Relaxed structures from a DFT study of the etch step (*Cl)2(*OH)3InCl → the surface without it + InCl3(g) (InCl3 leaving; once the site has reacted with 3 HCl) on bare amorphous InGaZnO4

They can include metastable forms and reference structures, such as a clean host or a free molecule. Learned potentials proposed many of the starting structures, and made any amorphous part.

A slab (Cl2Ga12H8In12O51Zn12), relaxed in r2SCAN+rVV10 with the first 49 atoms held:
97
Lattice="10.829 0 0 0.3179 10.7511 0 0 0 25" pbc="T T F"
H 6.159 1.301 6.038
H 9.985 6.903 6
O 6.706 1.677 6.732
H 1.831 8.44 6.737
O 10.09 6.826 6.95
O 8.868 9.608 7.05
H 6.772 5.285 7.134
O 2.513 8.651 7.381
H 3.297 10.146 7.561
Zn 3.717 7.121 7.902
Zn 6.086 3.032 8.03
O 6.423 4.947 7.963
O 2.601 5.678 8.016
In 7.698 0.346 8.124
Zn 0.766 6.134 8.088
Ga 9.493 8.29 8.071
O 3.888 10.652 8.162
O 5.386 7.717 8.442
O 4.489 2.702 9.114
O 0.259 7.92 9.051
O 1.716 3.176 9.243
Zn 1.709 9.127 9.236
Ga 4.83 9.322 9.173
O 7.258 2.042 9.269
In 2.622 1.39 9.402
H 9.552 5.044 9.396
O 10.501 5.272 9.447
O 6.345 10.305 9.376
O 8.415 7.617 9.45
In 3.377 4.463 9.578
In 6.727 6.307 9.645
O 9.246 10.389 9.787
O 0.994 0.127 9.881
O 3.435 8.629 10.243
In 5.629 1.426 10.6
O 8.09 4.944 10.619
O 4.987 5.459 10.582
Ga 10.218 0.599 10.681
O 9.913 2.411 10.734
Zn 8.079 2.971 10.749
In 10.23 7.105 10.838
In 7.68 9.351 10.783
In 0.573 3.853 10.89
O 3.678 0.929 11.12
O 2.184 5.177 11.183
Zn 4.381 7.154 11.381
O 6.287 7.765 11.385
O 6.467 2.804 11.964
Zn 2.419 8.977 11.968
O 6.567 0.07 12.008
O 0.613 8.422 11.963
O 10.415 5.529 12.186
O 8.828 8.311 12.185
Zn 5.692 4.555 12.271
O 1.525 2.42 12.37
Ga 8.678 5.014 12.412
O 10.033 0.312 12.538
Ga 2.93 1.232 12.802
O 3.265 7.305 12.938
Ga 7.14 7.519 13.125
Ga 10.218 9.269 13.069
In 2.358 5.407 13.219
O 7.127 5.661 13.16
O 8.964 3.411 13.261
O 2.943 10.216 13.282
In 10.706 2.12 13.631
O 4.244 4.555 13.603
In 6.477 1.13 13.711
O 4.387 1.612 13.906
O 5.889 8.454 14.274
Zn 3.982 8.485 14.362
O 8.424 7.728 14.543
O 1.094 4.514 14.567
Ga 4.638 3.227 14.764
O 10.723 9.517 14.83
O 1.468 1.43 14.943
Zn 1.83 10.293 14.911
O 6.487 2.876 15.011
Ga 8.245 3.388 14.99
O 7.711 10.635 15.219
O 9.459 2.049 15.366
Ga 7.218 8.896 15.526
O 2.587 8.685 15.658
Zn 9.254 0.174 15.789
O 8.906 4.894 15.855
Ga 10.821 4.963 15.894
Zn 0.873 8.059 15.884
Ga 8.705 6.777 16.111
O 3.611 3.297 16.308
O 10.575 6.717 16.443
In 1.754 2.122 16.813
O 7.581 7.883 17.007
H 4.126 3.18 17.118
O 0.515 3.791 17.271
Cl 10.702 0.184 17.59
H 10.618 3.541 17.855
Cl 2.938 1.533 18.751

A slab (Cl2Ga12H8In12O51Zn12), relaxed in r2SCAN+rVV10 with the first 49 atoms held:
97
Lattice="10.829 0 0 0.3179 10.7511 0 0 0 27.5" pbc="T T F"
H 6.159 1.301 6.038
H 9.985 6.903 6
O 6.706 1.677 6.732
H 1.831 8.44 6.737
O 10.09 6.826 6.95
O 8.868 9.608 7.05
H 6.772 5.285 7.134
O 2.513 8.651 7.381
H 3.297 10.146 7.561
Zn 3.717 7.121 7.902
Zn 6.086 3.032 8.03
O 6.423 4.947 7.963
O 2.601 5.678 8.016
In 7.698 0.346 8.124
Zn 0.766 6.134 8.088
Ga 9.493 8.29 8.071
O 3.888 10.652 8.162
O 5.386 7.717 8.442
O 4.489 2.702 9.114
O 0.259 7.92 9.051
O 1.716 3.176 9.243
Zn 1.709 9.127 9.236
Ga 4.83 9.322 9.173
O 7.258 2.042 9.269
In 2.622 1.39 9.402
H 9.552 5.044 9.396
O 10.501 5.272 9.447
O 6.345 10.305 9.376
O 8.415 7.617 9.45
In 3.377 4.463 9.578
In 6.727 6.307 9.645
O 9.246 10.389 9.787
O 0.994 0.127 9.881
O 3.435 8.629 10.243
In 5.629 1.426 10.6
O 8.09 4.944 10.619
O 4.987 5.459 10.582
Ga 10.218 0.599 10.681
O 9.913 2.411 10.734
Zn 8.079 2.971 10.749
In 10.23 7.105 10.838
In 7.68 9.351 10.783
In 0.573 3.853 10.89
O 3.678 0.929 11.12
O 2.184 5.177 11.183
Zn 4.381 7.154 11.381
O 6.287 7.765 11.385
O 6.467 2.804 11.964
Zn 2.419 8.977 11.968
O 6.567 0.07 12.008
O 0.613 8.422 11.962
O 10.415 5.529 12.186
O 8.828 8.311 12.185
Zn 5.692 4.554 12.272
O 1.525 2.42 12.371
Ga 8.678 5.014 12.412
O 10.033 0.313 12.539
Ga 2.93 1.232 12.801
O 3.265 7.305 12.938
Ga 7.14 7.519 13.125
Ga 10.219 9.27 13.069
In 2.357 5.406 13.219
O 7.127 5.661 13.16
O 8.964 3.41 13.261
O 2.942 10.217 13.282
In 10.707 2.119 13.632
O 4.244 4.555 13.603
In 6.477 1.131 13.711
O 4.387 1.612 13.906
O 5.889 8.455 14.273
Zn 3.981 8.485 14.363
O 8.424 7.729 14.542
O 1.093 4.515 14.568
Ga 4.637 3.227 14.765
O 10.723 9.518 14.83
O 1.468 1.431 14.945
Zn 1.831 10.294 14.912
O 6.487 2.876 15.01
Ga 8.245 3.388 14.99
O 7.711 10.635 15.219
O 9.459 2.049 15.366
Ga 7.217 8.896 15.526
O 2.587 8.686 15.659
Zn 9.254 0.174 15.789
O 8.906 4.894 15.856
Ga 10.821 4.964 15.895
Zn 0.874 8.06 15.885
Ga 8.704 6.777 16.111
O 3.611 3.296 16.308
O 10.574 6.719 16.442
In 1.753 2.123 16.815
O 7.581 7.884 17.007
H 4.127 3.18 17.118
O 0.52 3.797 17.272
Cl 10.703 0.184 17.59
H 10.632 3.558 17.871
Cl 2.936 1.538 18.755

A slab (Cl3Ga12H9In12O51Zn12), relaxed in r2SCAN+rVV10 with the first 49 atoms held:
99
Lattice="10.829 0 0 0.3179 10.7511 0 0 0 27.5" pbc="T T F"
H 6.159 1.301 6.038
H 9.985 6.903 6
O 6.706 1.677 6.732
H 1.831 8.44 6.737
O 10.09 6.826 6.95
O 8.868 9.608 7.05
H 6.772 5.285 7.134
O 2.513 8.651 7.381
H 3.297 10.146 7.561
Zn 3.717 7.121 7.902
Zn 6.086 3.032 8.03
O 6.423 4.947 7.963
O 2.601 5.678 8.016
In 7.698 0.346 8.124
Zn 0.766 6.134 8.088
Ga 9.493 8.29 8.071
O 3.888 10.652 8.162
O 5.386 7.717 8.442
O 4.489 2.702 9.114
O 0.259 7.92 9.051
O 1.716 3.176 9.243
Zn 1.709 9.127 9.236
Ga 4.83 9.322 9.173
O 7.258 2.042 9.269
In 2.622 1.39 9.402
H 9.552 5.044 9.396
O 10.501 5.272 9.447
O 6.345 10.305 9.376
O 8.415 7.617 9.45
In 3.377 4.463 9.578
In 6.727 6.307 9.645
O 9.246 10.389 9.787
O 0.994 0.127 9.881
O 3.435 8.629 10.243
In 5.629 1.426 10.6
O 8.09 4.944 10.619
O 4.987 5.459 10.582
Ga 10.218 0.599 10.681
O 9.913 2.411 10.734
Zn 8.079 2.971 10.749
In 10.23 7.105 10.838
In 7.68 9.351 10.783
In 0.573 3.853 10.89
O 3.678 0.929 11.12
O 2.184 5.177 11.183
Zn 4.381 7.154 11.381
O 6.287 7.765 11.385
O 6.467 2.804 11.964
Zn 2.419 8.977 11.968
O 0.601 8.457 11.915
O 6.54 0.063 12.013
O 10.397 5.501 12.175
O 8.832 8.305 12.188
Zn 5.688 4.553 12.267
O 1.521 2.423 12.371
Ga 8.685 4.952 12.43
O 9.977 0.356 12.526
Ga 2.913 1.237 12.766
O 3.229 7.313 12.92
Ga 10.228 9.295 13.044
Ga 7.114 7.499 13.13
In 2.339 5.421 13.208
O 7.149 5.624 13.179
O 2.823 10.276 13.288
O 8.988 3.352 13.388
In 10.71 2.103 13.633
O 4.238 4.594 13.598
In 6.379 1.089 13.732
O 4.322 1.653 13.912
O 5.751 8.357 14.249
O 1.012 4.48 14.45
Zn 3.853 8.401 14.459
O 8.325 7.777 14.568
Ga 4.622 3.271 14.76
O 10.692 9.648 14.768
O 6.461 2.872 14.992
Zn 1.868 10.392 15.007
O 1.207 1.502 15.12
Ga 8.175 3.453 15.064
O 7.481 10.568 15.252
O 9.232 1.944 15.621
Ga 7.002 8.807 15.557
O 2.471 8.715 15.697
Ga 10.908 5.148 15.825
Zn 9.34 10.652 15.805
O 8.964 4.888 15.881
Ga 8.638 6.787 16.125
Zn 0.681 8.415 16.229
O 10.49 6.834 16.339
O 3.762 3.379 16.389
H 9.679 2.108 16.495
In 1.794 2.405 16.876
H 4.311 2.911 17.036
O 7.334 7.712 16.981
O 1.14 4.446 17.194
Cl 3.183 0.669 17.745
Cl 10.179 9.693 17.696
H 0.654 4.393 18.031
Cl 10.611 2.139 18.32

A slab (Cl3Ga12H9In12O51Zn12), relaxed in r2SCAN+rVV10 with the first 49 atoms held:
99
Lattice="10.829 0 0 0.3179 10.7511 0 0 0 27.5" pbc="T T F"
H 6.159 1.301 6.038
H 9.985 6.903 6
O 6.706 1.677 6.732
H 1.831 8.44 6.737
O 10.09 6.826 6.95
O 8.868 9.608 7.05
H 6.772 5.285 7.134
O 2.513 8.651 7.381
H 3.297 10.146 7.561
Zn 3.717 7.121 7.902
Zn 6.086 3.032 8.03
O 6.423 4.947 7.963
O 2.601 5.678 8.016
In 7.698 0.346 8.124
Zn 0.766 6.134 8.088
Ga 9.493 8.29 8.071
O 3.888 10.652 8.162
O 5.386 7.717 8.442
O 4.489 2.702 9.114
O 0.259 7.92 9.051
O 1.716 3.176 9.243
Zn 1.709 9.127 9.236
Ga 4.83 9.322 9.173
O 7.258 2.042 9.269
In 2.622 1.39 9.402
H 9.552 5.044 9.396
O 10.501 5.272 9.447
O 6.345 10.305 9.376
O 8.415 7.617 9.45
In 3.377 4.463 9.578
In 6.727 6.307 9.645
O 9.246 10.389 9.787
O 0.994 0.127 9.881
O 3.435 8.629 10.243
In 5.629 1.426 10.6
O 8.09 4.944 10.619
O 4.987 5.459 10.582
Ga 10.218 0.599 10.681
O 9.913 2.411 10.734
Zn 8.079 2.971 10.749
In 10.23 7.105 10.838
In 7.68 9.351 10.783
In 0.573 3.853 10.89
O 3.678 0.929 11.12
O 2.184 5.177 11.183
Zn 4.381 7.154 11.381
O 6.287 7.765 11.385
O 6.467 2.804 11.964
Zn 2.419 8.977 11.968
O 6.51 0.051 12.031
O 0.604 8.423 11.956
O 10.407 5.527 12.178
O 8.824 8.319 12.202
Zn 5.672 4.54 12.294
Ga 8.668 5.024 12.412
O 9.965 0.302 12.513
O 1.478 2.431 12.461
Ga 2.894 1.223 12.729
O 3.245 7.294 12.897
Ga 7.159 7.517 13.127
Ga 10.239 9.275 13.086
O 8.91 3.411 13.239
In 2.318 5.413 13.227
O 7.115 5.662 13.159
O 2.702 10.318 13.279
In 10.568 2.075 13.584
O 4.225 4.581 13.64
In 6.376 1.061 13.77
O 4.276 1.649 13.905
O 5.864 8.382 14.287
O 1.021 4.506 14.513
Zn 4.008 8.184 14.467
O 8.418 7.719 14.572
H 1.969 2.176 14.787
Ga 4.583 3.237 14.813
O 10.733 9.572 14.842
O 6.417 2.839 15.006
Ga 8.174 3.352 14.969
Zn 2.131 10.28 15.134
O 1.306 1.585 15.177
O 9.327 1.953 15.28
O 7.638 10.572 15.265
O 2.49 8.39 15.516
Ga 7.166 8.832 15.573
Zn 0.71 8.003 15.735
Zn 9.208 0.121 15.807
O 8.866 4.831 15.819
Ga 10.799 4.892 15.908
Ga 8.647 6.691 16.113
O 3.513 3.297 16.328
O 10.51 6.649 16.456
Cl 3.416 0.107 16.866
O 7.485 7.756 17.012
H 3.943 3.667 17.108
O 0.49 3.724 17.245
In 1.804 1.984 17.268
Cl 10.694 0.182 17.636
H 0.439 4.053 18.151
Cl 2.41 2.627 19.455

A slab (Cl3Ga12H9In12O51Zn12), relaxed in r2SCAN+rVV10 with the first 49 atoms held:
99
Lattice="10.829 0 0 0.3179 10.7511 0 0 0 27.5" pbc="T T F"
H 6.159 1.301 6.038
H 9.985 6.903 6
O 6.706 1.677 6.732
H 1.831 8.44 6.737
O 10.09 6.826 6.95
O 8.868 9.608 7.05
H 6.772 5.285 7.134
O 2.513 8.651 7.381
H 3.297 10.146 7.561
Zn 3.717 7.121 7.902
Zn 6.086 3.032 8.03
O 6.423 4.947 7.963
O 2.601 5.678 8.016
In 7.698 0.346 8.124
Zn 0.766 6.134 8.088
Ga 9.493 8.29 8.071
O 3.888 10.652 8.162
O 5.386 7.717 8.442
O 4.489 2.702 9.114
O 0.259 7.92 9.051
O 1.716 3.176 9.243
Zn 1.709 9.127 9.236
Ga 4.83 9.322 9.173
O 7.258 2.042 9.269
In 2.622 1.39 9.402
H 9.552 5.044 9.396
O 10.501 5.272 9.447
O 6.345 10.305 9.376
O 8.415 7.617 9.45
In 3.377 4.463 9.578
In 6.727 6.307 9.645
O 9.246 10.389 9.787
O 0.994 0.127 9.881
O 3.435 8.629 10.243
In 5.629 1.426 10.6
O 8.09 4.944 10.619
O 4.987 5.459 10.582
Ga 10.218 0.599 10.681
O 9.913 2.411 10.734
Zn 8.079 2.971 10.749
In 10.23 7.105 10.838
In 7.68 9.351 10.783
In 0.573 3.853 10.89
O 3.678 0.929 11.12
O 2.184 5.177 11.183
Zn 4.381 7.154 11.381
O 6.287 7.765 11.385
O 6.467 2.804 11.964
Zn 2.419 8.977 11.968
O 6.523 0.056 12.031
O 0.605 8.403 11.962
O 10.427 5.517 12.194
O 8.82 8.29 12.197
Zn 5.677 4.541 12.295
Ga 8.676 5.027 12.413
O 9.929 0.264 12.493
O 1.442 2.483 12.523
Ga 2.867 1.246 12.719
O 3.254 7.34 12.895
Ga 7.137 7.515 13.133
Ga 10.226 9.238 13.09
In 2.321 5.474 13.205
O 7.122 5.659 13.159
O 8.932 3.427 13.262
O 2.609 10.362 13.255
In 10.504 1.985 13.583
O 4.217 4.602 13.604
In 6.369 1.068 13.775
O 4.28 1.648 13.86
O 5.82 8.379 14.275
Zn 3.968 8.203 14.507
O 8.374 7.738 14.585
H 1.948 2.076 14.835
Ga 4.533 3.241 14.779
O 1.283 4.815 14.813
O 10.691 9.558 14.836
O 6.374 2.866 15
Ga 8.144 3.364 14.976
Zn 2.039 10.295 15.118
O 1.209 1.555 15.188
O 9.232 1.907 15.258
O 7.579 10.57 15.285
O 2.448 8.44 15.539
Ga 7.093 8.836 15.579
Zn 9.148 0.085 15.843
H 2.591 4.061 15.76
O 8.861 4.853 15.806
Zn 0.678 8.028 15.819
Ga 10.774 4.976 15.999
O 3.217 3.368 16.092
Ga 8.581 6.713 16.133
O 10.423 6.715 16.549
Cl 3.478 0.212 16.773
O 7.385 7.75 17.013
In 1.823 2 17.276
O 0.439 3.709 17.252
Cl 10.667 0.077 17.602
H 0.244 3.908 18.177
Cl 2.122 2.411 19.559

A slab (Ga12H9In11O51Zn12), relaxed in r2SCAN+rVV10 with the first 49 atoms held:
95
Lattice="10.829 0 0 0.3179 10.7511 0 0 0 27.5" pbc="T T F"
H 6.159 1.301 6.038
H 9.985 6.903 6
O 6.706 1.677 6.732
H 1.831 8.44 6.737
O 10.09 6.826 6.95
O 8.868 9.608 7.05
H 6.772 5.285 7.134
O 2.513 8.651 7.381
H 3.297 10.146 7.561
Zn 3.717 7.121 7.902
Zn 6.086 3.032 8.03
O 6.423 4.947 7.963
O 2.601 5.678 8.016
In 7.698 0.346 8.124
Zn 0.766 6.134 8.088
Ga 9.493 8.29 8.071
O 3.888 10.652 8.162
O 5.386 7.717 8.442
O 4.489 2.702 9.114
O 0.259 7.92 9.051
O 1.716 3.176 9.243
Zn 1.709 9.127 9.236
Ga 4.83 9.322 9.173
O 7.258 2.042 9.269
In 2.622 1.39 9.402
H 9.552 5.044 9.396
O 10.501 5.272 9.447
O 6.345 10.305 9.376
O 8.415 7.617 9.45
In 3.377 4.463 9.578
In 6.727 6.307 9.645
O 9.246 10.389 9.787
O 0.994 0.127 9.881
O 3.435 8.629 10.243
In 5.629 1.426 10.6
O 8.09 4.944 10.619
O 4.987 5.459 10.582
Ga 10.218 0.599 10.681
O 9.913 2.411 10.734
Zn 8.079 2.971 10.749
In 10.23 7.105 10.838
In 7.68 9.351 10.783
In 0.573 3.853 10.89
O 3.678 0.929 11.12
O 2.184 5.177 11.183
Zn 4.381 7.154 11.381
O 6.287 7.765 11.385
O 6.467 2.804 11.964
Zn 2.419 8.977 11.968
O 6.546 0.066 12.018
O 0.615 8.385 11.966
O 10.416 5.496 12.167
O 8.818 8.278 12.198
Zn 5.666 4.538 12.3
Ga 8.683 4.989 12.422
O 9.947 0.255 12.519
O 1.462 2.555 12.506
Ga 2.875 1.302 12.772
O 3.272 7.377 12.899
Ga 7.129 7.488 13.13
Ga 10.228 9.205 13.067
In 2.364 5.487 13.194
O 7.131 5.636 13.154
O 2.618 10.376 13.223
O 9.011 3.415 13.327
In 10.581 1.979 13.609
O 4.196 4.556 13.581
In 6.327 1.154 13.705
O 4.279 1.681 13.922
O 5.789 8.327 14.258
Zn 3.928 8.301 14.483
O 8.348 7.742 14.602
O 1.149 5.845 14.778
O 6.454 2.896 14.939
Ga 4.577 3.29 14.868
O 10.67 9.479 14.855
Ga 8.214 3.357 15.034
Zn 1.832 10.295 15.012
O 1.236 1.411 15.061
O 7.425 10.564 15.222
Zn 8.99 0 15.388
O 9.284 1.86 15.355
Zn 0.896 7.715 15.618
Ga 7.026 8.803 15.56
O 2.523 8.663 15.662
H 1.138 1.997 15.832
O 8.9 4.885 15.834
Ga 10.812 5.107 15.99
Ga 8.612 6.771 16.192
O 3.908 3.505 16.498
H 2.951 3.63 16.534
O 0.74 3.63 16.705
O 10.409 6.797 16.695
O 7.365 7.794 17.033
H 0.175 3.24 17.38

A slab (Ga12H9In11O51Zn12), relaxed in r2SCAN+rVV10 with the first 49 atoms held:
95
Lattice="10.829 0 0 0.3179 10.7511 0 0 0 27.5" pbc="T T F"
H 6.159 1.301 6.038
H 9.985 6.903 6
O 6.706 1.677 6.732
H 1.832 8.44 6.737
O 10.09 6.826 6.95
O 8.868 9.608 7.05
H 6.772 5.285 7.134
O 2.513 8.651 7.381
H 3.297 10.146 7.561
Zn 3.717 7.121 7.902
Zn 6.086 3.032 8.03
O 6.423 4.947 7.963
O 2.601 5.678 8.016
In 7.698 0.346 8.124
Zn 0.766 6.134 8.088
Ga 9.493 8.29 8.071
O 3.888 10.652 8.162
O 5.386 7.717 8.442
O 4.489 2.702 9.114
O 0.259 7.92 9.051
O 1.716 3.176 9.243
Zn 1.709 9.127 9.236
Ga 4.83 9.322 9.173
O 7.258 2.042 9.269
In 2.622 1.39 9.402
H 9.552 5.044 9.396
O 10.501 5.272 9.447
O 8.415 7.617 9.45
O 6.345 10.305 9.376
In 3.377 4.463 9.578
In 6.727 6.307 9.645
O 9.246 10.39 9.787
O 0.994 0.127 9.881
O 3.435 8.628 10.243
In 5.629 1.426 10.6
O 8.09 4.944 10.619
O 4.987 5.459 10.582
Ga 10.218 0.599 10.681
O 9.913 2.411 10.734
Zn 8.079 2.971 10.749
In 10.23 7.105 10.838
In 7.68 9.351 10.783
In 0.573 3.853 10.89
O 3.678 0.929 11.12
O 2.184 5.177 11.183
Zn 4.381 7.154 11.381
O 6.286 7.765 11.385
O 6.467 2.804 11.964
Zn 2.419 8.978 11.968
O 6.544 0.065 12.024
O 0.616 8.385 11.96
O 10.418 5.494 12.161
O 8.815 8.273 12.199
Zn 5.674 4.545 12.278
Ga 8.686 4.992 12.422
O 9.946 0.246 12.513
O 1.46 2.543 12.508
Ga 2.87 1.295 12.77
O 3.274 7.386 12.896
Ga 7.127 7.484 13.131
Ga 10.23 9.199 13.063
In 2.341 5.51 13.192
O 7.13 5.632 13.154
O 2.621 10.372 13.235
O 9.005 3.414 13.316
In 10.572 1.971 13.606
O 4.188 4.573 13.551
In 6.338 1.139 13.72
O 4.279 1.676 13.927
O 5.782 8.309 14.263
Zn 3.918 8.308 14.484
O 8.345 7.729 14.607
O 1.113 5.905 14.744
Ga 4.583 3.307 14.804
O 10.658 9.46 14.853
O 6.443 2.893 14.966
Ga 8.219 3.355 15.029
Zn 1.818 10.293 15.025
O 1.174 1.39 15.091
O 9.231 1.823 15.306
O 7.398 10.54 15.251
Zn 9.291 10.718 15.392
Zn 0.885 7.721 15.616
Ga 7.018 8.769 15.572
O 2.522 8.67 15.675
O 8.93 4.867 15.829
H 0.99 1.96 15.866
Ga 10.847 5.087 16.006
Ga 8.633 6.749 16.192
O 3.662 3.644 16.318
O 0.82 3.613 16.631
H 1.791 3.725 16.559
O 10.42 6.78 16.711
O 7.362 7.747 17.035
H 4.071 3.286 17.111
